Relaxed point defects in SrTi2Ta4N10 (Cm)

Each is one defect in a periodic cell, named by the atoms that it adds and removes. Nearby atoms may have rearranged, and its site needn't be the most stable one. Unless it was free, the lattice is the bulk crystal's, which may come from another functional.

One interstitial He atom (HeN20Sr2Ta8Ti4), relaxed in r2SCAN with the lattice free:
35
Lattice="-5.1558 5.9084 -0.069 0.3204 -3.9389 10.4632 4.8354 5.9083 -10.3942" pbc="T T T"
Ti 3.513 5.877 -8.323
Ta 1.207 7.864 -7.311
N 1.818 5.881 -7.192
N 2.25 3.916 -5.358
Ta 2.917 5.869 -5.308
N -0.707 7.894 -4.069
N -3.396 7.856 -3.565
N 1.747 5.882 -3.49
Ta 1.082 3.907 -3.352
Ta -1.704 7.859 -2.201
N -2.105 5.887 -1.965
N 3.038 3.912 -1.881
N 0.218 3.912 -1.638
N 0.23 7.857 -1.64
Sr 0.074 1.946 -0.202
Sr 0.072 5.884 -0.216
N -2.396 3.916 -0.117
N 2.771 1.945 -0.037
Ti -2.812 5.883 0.147
Ti 2.346 3.916 0.228
N 0.702 -0.027 1.285
N 0.703 3.918 1.293
N -1.715 1.95 1.732
N -1.718 5.881 1.721
Ti -1.298 3.923 2.077
Ta 1.51 -0.033 3.137
N -3.009 3.918 3.213
N -0.346 -0.061 3.728
N -0.336 3.953 3.733
N -2.56 1.945 5.035
He 0.283 1.944 5.077
Ta -1.917 3.932 5.087
N -0.395 -0.065 6.393
Ta -3.741 1.954 7.035
Ta -1.398 -0.029 8.263
